Relaxed structures from a DFT study of CHCHCHC adsorbed on Ru(0001) precovered with 11.8 O per nm²

They can include metastable forms and reference structures, such as a clean host or a free molecule. Learned potentials proposed many of the starting structures, and made any amorphous part.

A slab (C4H3O12Ru64), relaxed in rev-vdW-DF2 with the first 32 atoms held:
83
Lattice="10.8425 0 0 -5.4212 9.3898 0 0 0 25" pbc="T T F"
Ru 0 1.565 6
Ru 2.711 1.565 6
Ru 5.421 1.565 6
Ru 8.132 1.565 6
Ru -1.355 3.912 6
Ru 1.355 3.912 6
Ru 4.066 3.912 6
Ru 6.777 3.912 6
Ru -2.711 6.26 6
Ru 0 6.26 6
Ru 2.711 6.26 6
Ru 5.421 6.26 6
Ru -4.066 8.607 6
Ru -1.355 8.607 6
Ru 1.355 8.607 6
Ru 4.066 8.607 6
Ru 1.355 0.783 8.138
Ru 4.066 0.783 8.138
Ru 6.777 0.783 8.138
Ru 9.487 0.783 8.138
Ru 0 3.13 8.138
Ru 2.711 3.13 8.138
Ru 5.421 3.13 8.138
Ru 8.132 3.13 8.138
Ru -1.355 5.477 8.138
Ru 1.355 5.477 8.138
Ru 4.066 5.477 8.138
Ru 6.777 5.477 8.138
Ru -2.711 7.825 8.138
Ru 0 7.825 8.138
Ru 2.711 7.825 8.138
Ru 5.421 7.825 8.138
Ru 2.705 1.536 10.231
Ru 6.764 3.922 10.242
Ru -0.028 6.279 10.231
Ru 4.067 8.595 10.245
Ru 0.016 1.553 10.262
Ru 5.413 1.562 10.268
Ru 8.128 1.566 10.286
Ru -1.36 3.935 10.262
Ru 1.368 3.925 10.277
Ru 4.064 3.919 10.26
Ru -2.705 6.264 10.262
Ru 2.713 6.26 10.26
Ru 5.402 6.256 10.274
Ru -4.069 8.618 10.265
Ru -1.349 8.614 10.284
Ru 1.342 8.604 10.271
Ru 0.014 3.139 12.395
Ru 2.723 3.209 12.414
Ru 5.431 3.182 12.404
Ru 1.428 5.446 12.418
Ru 6.734 5.473 12.39
Ru 2.759 7.807 12.407
Ru 5.398 7.792 12.396
Ru 1.371 0.826 12.48
Ru 4.066 0.826 12.479
Ru 6.779 0.785 12.488
Ru 9.505 0.778 12.489
Ru 8.137 3.148 12.49
Ru -1.314 5.47 12.477
Ru -2.727 7.821 12.459
Ru 0.034 7.808 12.481
Ru 4.069 5.482 12.687
O -2.773 6.244 13.646
O 0.039 1.633 13.681
O 8.138 1.568 13.687
O 2.727 1.674 13.682
O 5.403 1.654 13.669
O -1.279 3.913 13.679
O 6.709 3.973 13.686
O 0.098 6.219 13.677
O 1.423 8.547 13.67
O 4.084 8.518 13.688
O -4.11 8.564 13.655
O -1.356 8.609 13.669
C 2.576 4.619 13.824
C 4.605 5.782 14.59
H 5.527 6.308 14.863
C 2.651 4.657 15.23
C 3.797 5.316 15.643
H 1.89 4.218 15.879
H 4.058 5.466 16.694

A slab (C4H3O12Ru64), relaxed in rev-vdW-DF2 with the first 32 atoms held:
83
Lattice="10.8425 0 0 -5.4212 9.3898 0 0 0 25" pbc="T T F"
Ru 0 1.565 6
Ru 2.711 1.565 6
Ru 5.421 1.565 6
Ru 8.132 1.565 6
Ru -1.355 3.912 6
Ru 1.355 3.912 6
Ru 4.066 3.912 6
Ru 6.777 3.912 6
Ru -2.711 6.26 6
Ru 0 6.26 6
Ru 2.711 6.26 6
Ru 5.421 6.26 6
Ru -4.066 8.607 6
Ru -1.355 8.607 6
Ru 1.355 8.607 6
Ru 4.066 8.607 6
Ru 1.355 0.783 8.138
Ru 4.066 0.783 8.138
Ru 6.777 0.783 8.138
Ru 9.487 0.783 8.138
Ru 0 3.13 8.138
Ru 2.711 3.13 8.138
Ru 5.421 3.13 8.138
Ru 8.132 3.13 8.138
Ru -1.355 5.477 8.138
Ru 1.355 5.477 8.138
Ru 4.066 5.477 8.138
Ru 6.777 5.477 8.138
Ru -2.711 7.825 8.138
Ru 0 7.825 8.138
Ru 2.711 7.825 8.138
Ru 5.421 7.825 8.138
Ru 8.138 1.563 10.236
Ru 1.372 3.932 10.246
Ru 1.375 8.603 10.25
Ru 0 1.558 10.276
Ru 2.717 1.569 10.257
Ru 5.421 1.569 10.276
Ru -1.384 3.935 10.271
Ru 4.057 3.919 10.268
Ru 6.769 3.925 10.26
Ru 0.01 6.228 10.309
Ru -2.719 6.265 10.26
Ru 2.722 6.265 10.261
Ru 5.416 6.255 10.278
Ru -4.069 8.598 10.251
Ru -1.38 8.608 10.258
Ru 4.055 8.604 10.259
Ru -0.053 3.108 12.323
Ru 1.326 0.783 12.399
Ru 9.517 0.83 12.402
Ru 8.158 3.113 12.38
Ru 0.014 7.834 12.356
Ru 4.065 0.778 12.485
Ru 6.801 0.781 12.504
Ru 2.697 3.091 12.504
Ru 5.43 3.129 12.482
Ru 4.037 5.472 12.501
Ru 6.79 5.461 12.471
Ru -2.7 7.811 12.477
Ru 2.693 7.815 12.483
Ru 5.415 7.853 12.464
Ru -1.334 5.443 12.553
Ru 1.283 5.49 12.621
O 2.637 1.513 13.698
O 5.429 1.571 13.694
O 8.251 1.632 13.692
C 1.298 3.795 13.66
O 4.07 3.901 13.704
O 6.863 3.893 13.67
O -2.72 6.244 13.701
O 5.427 6.275 13.67
O -1.314 8.557 13.658
O 1.321 8.56 13.683
O -4.089 8.658 13.668
O 4.085 8.688 13.665
O 2.724 6.277 13.752
C -0.072 5.808 14.174
C 0.23 3.435 14.518
C -0.597 4.598 14.713
H -0.17 6.738 14.742
H 0.163 2.524 15.116
H -1.443 4.6 15.408

A slab (C4H3O12Ru64), relaxed in rev-vdW-DF2 with the first 32 atoms held:
83
Lattice="10.8425 0 0 -5.4212 9.3898 0 0 0 25" pbc="T T F"
Ru 0 1.565 6
Ru 2.711 1.565 6
Ru 5.421 1.565 6
Ru 8.132 1.565 6
Ru -1.355 3.912 6
Ru 1.355 3.912 6
Ru 4.066 3.912 6
Ru 6.777 3.912 6
Ru -2.711 6.26 6
Ru 0 6.26 6
Ru 2.711 6.26 6
Ru 5.421 6.26 6
Ru -4.066 8.607 6
Ru -1.355 8.607 6
Ru 1.355 8.607 6
Ru 4.066 8.607 6
Ru 1.355 0.783 8.138
Ru 4.066 0.783 8.138
Ru 6.777 0.783 8.138
Ru 9.487 0.783 8.138
Ru 0 3.13 8.138
Ru 2.711 3.13 8.138
Ru 5.421 3.13 8.138
Ru 8.132 3.13 8.138
Ru -1.355 5.477 8.138
Ru 1.355 5.477 8.138
Ru 4.066 5.477 8.138
Ru 6.777 5.477 8.138
Ru -2.711 7.825 8.138
Ru 0 7.825 8.138
Ru 2.711 7.825 8.138
Ru 5.421 7.825 8.138
Ru 4.046 3.919 10.243
Ru -2.709 6.276 10.25
Ru 5.407 1.527 10.255
Ru -0.004 1.565 10.289
Ru 2.721 1.556 10.256
Ru 8.12 1.567 10.254
Ru -1.355 3.929 10.258
Ru 1.34 3.931 10.26
Ru 6.786 3.925 10.255
Ru 0 6.264 10.274
Ru 2.693 6.272 10.278
Ru 5.431 6.256 10.285
Ru -4.043 8.606 10.262
Ru -1.37 8.615 10.274
Ru 1.359 8.606 10.269
Ru 4.041 8.61 10.261
Ru 5.397 3.258 12.328
Ru 2.712 3.129 12.398
Ru 8.125 3.136 12.394
Ru 4.113 5.435 12.402
Ru 5.425 7.816 12.402
Ru 1.375 0.778 12.495
Ru 4.081 0.84 12.521
Ru 6.766 0.842 12.486
Ru 9.478 0.779 12.489
Ru -0.007 3.142 12.488
Ru 6.707 5.405 12.478
Ru -1.387 5.476 12.478
Ru 1.351 5.472 12.472
Ru -2.739 7.807 12.491
Ru -0.004 7.847 12.491
Ru 2.729 7.835 12.477
O 2.793 6.21 13.64
O 0.001 1.571 13.682
O 2.729 1.644 13.717
O 8.116 1.64 13.694
C 5.445 1.8 13.683
O -1.428 3.916 13.681
O 1.42 3.916 13.674
O -2.8 6.211 13.691
O -0.009 6.264 13.687
O -4.11 8.549 13.69
O 4.108 8.547 13.683
O -1.369 8.624 13.706
O 1.362 8.639 13.694
C 5.538 4.453 14.049
H 5.063 5.418 14.368
C 5.595 2.228 15.043
C 5.679 3.585 15.21
H 5.667 1.513 15.867
H 5.786 4.028 16.205

A slab (C4H3O12Ru64), relaxed in rev-vdW-DF2 with the first 32 atoms held:
83
Lattice="10.8425 0 0 -5.4212 9.3898 0 0 0 25" pbc="T T F"
Ru 0 1.565 6
Ru 2.711 1.565 6
Ru 5.421 1.565 6
Ru 8.132 1.565 6
Ru -1.355 3.912 6
Ru 1.355 3.912 6
Ru 4.066 3.912 6
Ru 6.777 3.912 6
Ru -2.711 6.26 6
Ru 0 6.26 6
Ru 2.711 6.26 6
Ru 5.421 6.26 6
Ru -4.066 8.607 6
Ru -1.355 8.607 6
Ru 1.355 8.607 6
Ru 4.066 8.607 6
Ru 1.355 0.783 8.138
Ru 4.066 0.783 8.138
Ru 6.777 0.783 8.138
Ru 9.487 0.783 8.138
Ru 0 3.13 8.138
Ru 2.711 3.13 8.138
Ru 5.421 3.13 8.138
Ru 8.132 3.13 8.138
Ru -1.355 5.477 8.138
Ru 1.355 5.477 8.138
Ru 4.066 5.477 8.138
Ru 6.777 5.477 8.138
Ru -2.711 7.825 8.138
Ru 0 7.825 8.138
Ru 2.711 7.825 8.138
Ru 5.421 7.825 8.138
Ru 2.713 1.548 10.239
Ru 8.113 1.558 10.248
Ru -1.357 3.94 10.24
Ru 4.069 3.903 10.241
Ru 2.701 6.263 10.236
Ru 0.007 1.559 10.261
Ru 5.405 1.56 10.271
Ru 1.343 3.923 10.296
Ru 6.752 3.933 10.294
Ru -2.706 6.267 10.253
Ru -0.012 6.262 10.261
Ru 5.429 6.255 10.295
Ru -4.066 8.612 10.263
Ru -1.363 8.617 10.278
Ru 1.352 8.617 10.284
Ru 4.053 8.61 10.256
Ru 0.032 3.145 12.414
Ru 2.677 3.134 12.425
Ru 8.132 3.104 12.353
Ru 1.349 5.443 12.407
Ru 4.041 5.488 12.363
Ru 5.415 7.798 12.416
Ru 1.358 0.807 12.473
Ru 4.065 0.8 12.517
Ru 6.765 0.823 12.488
Ru 9.485 0.778 12.493
Ru -1.363 5.457 12.459
Ru 6.699 5.453 12.495
Ru -2.738 7.807 12.47
Ru -0.007 7.815 12.492
Ru 2.726 7.827 12.468
Ru 5.449 3.216 12.599
O -1.354 3.884 13.633
O 0.024 1.624 13.676
O 2.678 1.614 13.713
O 5.42 1.587 13.742
O 8.115 1.622 13.683
C 3.922 3.951 13.707
O -2.758 6.229 13.671
O 0.025 6.189 13.677
O 2.708 6.23 13.657
O 4.109 8.545 13.691
O -4.107 8.562 13.673
O -1.38 8.587 13.699
O 1.359 8.612 13.677
C 6.367 4.224 14.226
H 7.356 3.925 14.597
C 4.134 4.327 15.063
C 5.464 4.527 15.306
H 3.318 4.521 15.762
H 5.853 4.868 16.27
